Relaxed structures: amorphous Si39Sr39Ta22 oxide

A learned potential made each cell by melting and quenching, and set its density. DFT then relaxed only the atoms.

A cell of the glass (O51Si12Sr12Ta6), relaxed in r2SCAN:
81
Lattice="10.6938 0 0 0 10.6938 0 0 0 10.6938" pbc="T T T"
O 4.108 9.717 0.132
O 3.423 5.422 0.284
O 7.434 1.223 0.515
Ta 3.609 0.682 0.742
O 7.725 5.334 0.971
Sr 10.091 6.382 1.095
Si 0.58 2.27 1.281
O 2.207 2.026 1.361
O 1.908 7.291 1.415
O 1.884 9.961 1.506
O 0.315 3.858 1.635
Sr 9.019 10.414 1.585
Si 2.995 6.093 1.679
O 10.558 1.305 2.305
Si 1.466 8.671 2.397
O 4.33 0.602 2.476
O 4.163 6.571 2.64
O 10.585 8.44 2.614
O 2.383 4.903 2.672
Sr 4.875 8.85 2.716
Ta 7.163 4.99 2.898
O 5.469 4.304 2.961
O 8.029 3.409 3.113
Si 0.842 4.368 3.109
O 7.005 7.1 3.093
O 10.542 5.56 3.493
Sr 1.872 0.817 3.629
O 2.281 8.693 3.785
O 8.077 0.049 3.905
Sr 6.066 1.839 3.938
O 0.984 3.236 4.215
Ta 3.924 5.134 4.26
O 7.653 5.385 4.775
Ta 6.938 7.339 5.025
Sr 0.235 7.41 4.975
O 5.622 8.599 5.013
O 4.124 3.487 5.064
Sr 9.326 3.609 5.197
O 2.468 5.8 5.218
O 5.189 6.075 5.236
Si 8.726 10.109 5.214
O 8.532 8.46 5.256
O 10.412 10.205 5.352
O 2.036 1.022 5.948
O 5.602 0.82 6.283
O 7.45 2.659 6.337
Sr 2.049 3.437 6.453
O 8.18 0.119 6.586
Sr 3.662 7.519 6.647
Si 7.009 1.224 6.93
Ta 0.863 10.638 6.895
Sr 5.996 4.469 7.013
O 7.018 6.791 6.975
O 10.531 4.68 7.096
O 2.225 9.463 7.349
O 3.762 4.902 7.849
O 0.479 1.522 7.942
O 9.957 7.052 8.025
O 10.32 9.601 8.145
Sr 4.493 10.594 8.242
O 5.292 8.312 8.285
Si 10.173 5.472 8.431
Si 6.647 7.501 8.401
O 6.743 1.281 8.576
O 2.462 6.998 8.726
Si 9.51 8.405 8.871
O 7.882 8.458 8.866
O 2.091 3.288 9.017
Si 1.282 1.927 9.3
O 8.835 5.004 9.279
Ta 2.61 5.262 9.257
O 6.513 6.162 9.408
O 2.345 0.732 9.65
O 0.628 5.392 9.596
O 6.702 3.564 9.86
Sr 1.742 8.94 9.873
Si 6.557 1.91 10.106
Si 7.433 4.998 10.098
O 4.93 1.674 10.415
O 0.129 2.042 10.433
O 10.005 8.362 10.404

A cell of the glass (O48Si11Sr11Ta6), relaxed in r2SCAN:
76
Lattice="10.46 0 0 0 10.46 0 0 0 10.46" pbc="T T T"
O 10.32 3.568 0.084
O 4.007 1.206 0.168
O 8.322 5.614 0.222
Ta 9.389 1.825 0.303
Si 4.853 10.349 0.339
Ta 10.095 5.47 0.535
O 3.597 6.56 0.511
Si 3.378 4.949 0.678
Sr 2.189 2.254 1.184
O 4.64 4.154 1.257
O 10.242 7.451 1.258
Sr 7.68 8.362 1.634
O 2.049 4.855 1.705
O 0.052 1.031 1.885
O 5.512 10.114 1.862
Sr 6.856 4.325 2.023
O 8.657 2.521 2.063
O 1.441 9.15 2.233
O 9.937 5.089 2.468
Si 0.276 8.031 2.701
O 6.947 6.46 2.981
O 3.15 0.791 3.13
Si 9.879 1.946 3.092
O 0.726 2.953 3.402
O 9.473 8.652 3.421
Si 2.273 9.901 3.427
Ta 1.067 4.957 3.468
O 1.141 6.897 3.528
O 3.553 8.927 3.769
Ta 5.078 10.09 3.798
O 6.324 8.745 4.233
O 2.873 4.441 4.41
O 5.877 1.253 4.549
O 9.333 1.444 4.496
O 4.377 6.757 4.552
Ta 6.414 6.773 4.702
O 5.72 4.779 4.845
O 1.417 10.063 4.773
Si 4.145 5.229 5.037
O 0.08 4.946 5.16
Sr 2.366 1.968 5.311
O 8.254 6.56 5.443
Sr 9.553 9.476 5.673
O 4.479 10.251 5.832
Si 9.705 6.054 6.085
Si 5.385 1.147 6.16
Sr 2.647 8.427 6.214
Sr 8.819 2.819 6.44
O 0.211 7.292 6.424
O 4.415 2.295 6.694
O 3.701 5.414 6.662
O 5.897 6.96 6.715
O 6.709 1.061 7.146
O 0.941 2.284 7.278
O 9.314 5.088 7.34
Si 4.863 6.115 7.63
O 9.385 0.78 7.715
O 1.302 10.016 7.807
Sr 1.381 4.656 8.025
O 7.978 8.963 7.969
Si 0.544 0.945 8.111
O 5.677 5.094 8.52
Sr 7.691 6.581 8.53
O 4.016 7.243 8.518
Ta 7.712 0.117 8.712
Sr 5.034 2.863 9.102
O 0.559 6.282 9.589
O 0.576 1.199 9.745
O 7.919 2.208 9.656
O 6.072 10.406 9.716
O 2.923 4.154 9.797
Si 4.534 7.551 10.091
Sr 1.206 8.73 10.054
O 6.094 7.538 10.319
O 8.782 10.364 10.35
O 3.893 9.044 10.432

A cell of the glass (O48Si11Sr11Ta6), relaxed in r2SCAN:
76
Lattice="10.46 0 0 0 10.46 0 0 0 10.46" pbc="T T T"
O 9.643 1.827 0.082
Ta 3.007 6.766 0.238
O 6.927 2.335 0.268
O 1.117 0.077 0.444
O 8.916 9.734 0.494
Sr 6.3 10.094 0.592
O 3.141 4.917 0.799
O 3.651 0.221 0.939
Ta 8.384 3.185 0.987
Sr 8.682 7.063 1.008
O 1.43 7.245 1.298
O 7.478 4.83 1.616
O 2.092 2.512 1.741
O 10.268 3.746 1.771
O 4.186 7.262 1.905
Ta 2.176 0.528 2.121
O 6.777 8.068 2.18
Si 0.791 2.87 2.71
Si 1.092 7.832 2.778
O 6.111 0.486 2.877
O 8.031 2.695 2.861
Si 5.505 7.359 2.857
O 0.372 1.292 3.025
O 9.943 7.942 2.976
O 1.781 9.321 3.017
O 5.235 3.089 3.127
Sr 3.228 4.894 3.213
O 3.482 1.022 3.442
O 5.765 5.832 3.434
Sr 8.429 9.958 3.421
Si 5.066 1.503 3.515
Ta 7.031 4.296 3.533
O 1.725 6.901 3.927
O 1.216 3.603 4.074
O 8.536 4.975 4.311
O 5.138 8.168 4.327
O 5.141 1.423 5.176
Sr 9.972 6.739 5.248
Sr 9.62 2.682 5.303
O 7.71 8.158 5.372
O 6.544 3.777 5.469
O 7.893 0.821 5.564
Si 6.146 8.317 5.617
Sr 2.658 8.481 5.586
Si 6.378 0.882 6.067
O 0.09 9.264 6.398
O 5.936 9.775 6.39
O 0.685 1.458 6.691
Sr 2.979 2.218 6.714
O 1.691 6.676 6.658
O 5.54 7.296 6.781
Si 6.755 3.488 7.03
O 6.273 1.938 7.346
Si 0.693 10.445 7.323
O 8.365 3.569 7.401
Sr 8.345 9.203 7.611
O 2.542 4.268 7.707
O 0.022 4.972 7.687
O 2.284 10.126 7.674
Si 1.622 5.571 7.779
O 8.117 6.135 8.001
O 6.007 4.489 8.065
Si 8.995 4.801 8.307
Ta 6.137 6.549 8.425
O 10.2 10.413 8.709
O 5.008 10.415 9.001
O 2.979 1.861 9.231
O 1.743 6.124 9.321
O 6.921 7.941 9.332
Ta 3.292 10.42 9.458
O 4.746 6.236 9.609
O 3.152 8.482 9.848
O 9.035 4.473 9.886
Sr 1.254 3.525 10.067
Sr 4.79 3.469 10.098
Si 10.039 0.263 10.351

A cell of the glass (O48Si11Sr11Ta6), relaxed in r2SCAN:
76
Lattice="10.46 0 0 0 10.46 0 0 0 10.46" pbc="T T T"
Sr 3.48 9.548 0.019
O 7.699 6.224 0.115
O 7.001 2.318 0.193
O 0.08 5.104 0.348
O 2.704 5.093 0.267
O 5.707 8.149 0.378
Si 5.468 1.941 0.461
O 4.525 3.313 0.541
Si 1.034 1.174 0.74
Ta 9.808 7.009 0.923
O 9.919 1.268 0.98
O 1.55 2.803 1.009
Si 1.403 4.451 1.004
O 8.591 8.543 1.391
O 0.856 7.984 1.488
O 1.811 0.183 1.9
O 5.199 1.313 1.995
O 9.246 6.192 2.463
Sr 6.792 6.676 2.52
O 7.709 0.162 2.558
O 1.541 4.851 2.575
Si 8.553 9.258 2.879
Sr 3.359 2.835 3.028
Ta 1.436 9.087 3.137
O 3.395 8.714 3.236
O 10.056 9.694 3.292
Sr 9.519 2.015 3.361
O 7.12 2.832 3.366
Ta 6.284 1.052 3.707
O 1.311 7.242 3.942
Si 1.741 5.665 3.997
O 7.935 8.281 3.979
O 1.407 2.145 4.115
O 3.362 5.37 4.202
O 5.523 9.782 4.217
O 7.179 5.346 4.485
Si 4.382 8.697 4.514
O 5.087 7.196 4.681
O 5.152 2.198 4.785
O 1.655 10.065 4.787
Sr 9.373 6.248 5.044
Ta 6.845 3.665 5.128
O 7.539 0.864 5.16
O 0.943 4.984 5.176
Si 1.319 1.135 5.345
O 8.731 3.371 5.425
Si 4.334 5.891 5.427
O 10.194 1.035 5.838
O 5.2 4.663 5.939
O 3.901 9.03 6.038
Sr 7.296 9.009 6.288
O 2.174 1.501 6.649
O 3.429 6.541 6.625
Ta 8.608 1.784 6.84
O 9.634 8.045 6.817
O 6.903 2.788 7.022
Si 3.734 8.006 7.341
Sr 4.473 1.955 7.393
Sr 1.118 3.983 7.362
O 8.23 0.228 7.845
O 9.541 5.557 7.839
Sr 0.672 9.871 7.844
O 9.663 2.598 8.117
Si 9.267 7.116 8.094
O 5.192 7.921 8.057
O 7.629 7.413 8.235
O 2.642 8.558 8.34
O 3.352 3.717 8.555
Ta 6.236 6.989 9.548
O 9.925 7.704 9.474
O 5.099 5.464 9.626
Sr 8.467 4.002 9.655
O 1.551 0.57 9.822
O 4.931 0.917 9.795
Si 3.905 4.363 9.887
Sr 8.048 0.137 10.361

A cell of the glass (O48Si11Sr11Ta6), relaxed in r2SCAN:
76
Lattice="10.46 0 0 0 10.46 0 0 0 10.46" pbc="T T T"
O 8.917 4.569 0.04
O 4.284 1.803 0.064
O 3.34 8.229 0.206
Sr 6.428 3.82 0.412
Si 1.818 8.808 0.585
O 2.115 10.417 0.648
O 6.67 9.98 0.804
O 10.229 1.009 0.9
Si 7.341 8.481 1.067
O 4.007 4.134 1.212
Sr 2.322 5.81 1.216
Ta 8.357 0.567 1.265
O 1.892 2.436 1.251
Si 3.564 2.62 1.291
O 8.799 9.099 1.538
Si 1.231 0.963 1.577
Si 9.13 4.922 1.594
O 10.416 5.791 1.935
O 7.666 5.615 1.992
O 1.628 8.397 2.173
Sr 4.546 9.786 2.204
O 6.492 7.948 2.38
O 9.091 3.554 2.476
O 3.937 1.798 2.653
O 6.332 2.873 2.932
O 8.211 1.092 3.03
O 1.182 0.388 3.07
Ta 7.019 6.422 3.603
Si 1.609 9.314 3.62
O 2.664 5.837 3.762
Ta 8.008 2.97 3.984
O 3.108 9.335 4.139
O 5.57 0.325 4.246
Ta 5.06 2.118 4.272
Sr 0.303 6.357 4.394
O 5.287 6.435 4.401
O 8.33 7.324 4.425
O 7.639 4.78 4.531
O 0.511 8.752 4.636
Sr 8.025 9.68 4.64
O 4.507 4.025 4.703
Si 3.89 5.539 4.734
O 9.598 2.608 5.03
O 6.731 2.4 5.427
O 3.632 1.769 5.722
O 9.272 0.314 6.317
O 3.671 5.878 6.33
Sr 4.355 9.695 6.277
Si 9.958 1.764 6.38
O 1.127 1.41 6.555
O 1.962 3.873 6.564
O 6.69 9.028 6.626
Si 2.474 2.338 6.711
Sr 6.118 4.588 6.725
O 0.78 6.601 6.995
Sr 0.514 9.157 7.255
Ta 2.101 5.51 7.637
O 9.381 2.53 7.663
O 7.552 6.34 7.673
Sr 7.464 0.924 7.998
O 2.811 8.822 8
O 5.101 0.636 8.214
Ta 7.074 8.034 8.175
O 2.977 2.236 8.27
O 8.679 8.947 8.484
O 5.506 3.212 8.643
O 5.234 8.137 8.799
Si 4.503 1.947 8.87
O 3.317 6.346 8.927
Si 3.659 7.942 9.022
O 1.192 4.893 9.16
Sr 9.663 6.58 9.336
Sr 10.444 2.896 9.692
O 0.782 8.218 10.034
O 7.373 7.495 10.282
O 7.855 1.769 10.422

A cell of the glass (O53Si11Sr11Ta8), relaxed in r2SCAN:
83
Lattice="10.7383 0 0 0 10.7383 0 0 0 10.7383" pbc="T T T"
O 2.956 9.324 0.002
O 8.169 4.322 0.34
Si 3.637 3.377 0.526
O 0.349 5.586 0.518
O 3.688 1.788 0.734
O 0.195 0.21 0.875
O 4.934 4.198 1.011
Sr 4.588 7.069 1.009
O 2.32 4.061 1.099
Ta 1.313 9.448 1.199
O 8.184 9.775 1.153
Si 6.545 9.585 1.27
O 5.696 0.258 1.447
O 8.788 1.642 1.643
Si 0.902 4.566 1.683
O 10.651 3.348 1.865
Ta 8.661 3.617 1.924
Sr 8.564 7.225 2.131
O 2.507 10.679 2.329
Ta 9.518 0.113 2.368
O 2.329 7.856 2.385
O 10.595 9.044 2.447
Ta 4.189 0.879 2.534
O 6.427 5.902 2.456
O 6.212 8.584 2.456
O 6.989 3.275 2.9
O 9.059 5.083 3.003
O 1.18 5.487 2.989
Ta 5.499 4.477 3.072
O 3.815 5.76 3.076
O 4.282 2.599 3.276
Si 2.403 6.499 3.294
O 8.195 0.09 3.839
O 10.544 0.649 3.956
O 4.517 0.008 4.136
O 8.428 7.789 4.479
Sr 1.878 9.884 4.557
Sr 6.47 9.366 4.818
O 2.355 6.864 4.917
O 5.645 4.605 4.978
Sr 8.284 5.161 5.229
Ta 9.167 0.878 5.403
O 0.218 8.099 5.418
O 9.001 2.703 5.498
Si 9.343 8.26 5.695
Sr 4.724 2.162 5.788
Si 1.093 6.828 6.048
O 7.117 0.811 6.117
O 0.33 5.464 6.212
O 2.767 0.64 6.294
O 9.092 9.747 6.263
Sr 4.286 6.072 6.46
O 0.12 1.034 6.611
O 6.037 7.822 6.82
O 9.03 7.181 6.855
O 3.344 3.955 7.107
Si 1.562 0.793 7.317
O 1.899 7.503 7.321
Sr 10.108 3.343 7.62
Si 7.095 0.913 7.763
O 8.247 5.047 8.034
O 5.877 1.91 8.2
O 8.567 1.369 8.263
O 1.804 2.095 8.317
Si 8.873 6.502 8.31
O 1.457 10.203 8.294
Si 2.582 3.545 8.43
O 6.752 10.166 8.424
O 4.09 8.824 8.524
Ta 6.076 8.136 8.64
O 1.305 4.453 8.963
O 10.356 6.433 8.977
Ta 2.27 8.557 9.026
O 7.986 7.616 9.127
O 5.429 6.487 9.202
Sr 9.371 10.045 9.413
Sr 6.393 4.143 9.484
O 3.691 3.527 9.623
Sr 4.61 0.307 9.734
Si 0.899 5.835 9.759
O 2.257 6.73 9.798
O 0.61 8.684 10.304
O 5.966 8.94 10.618
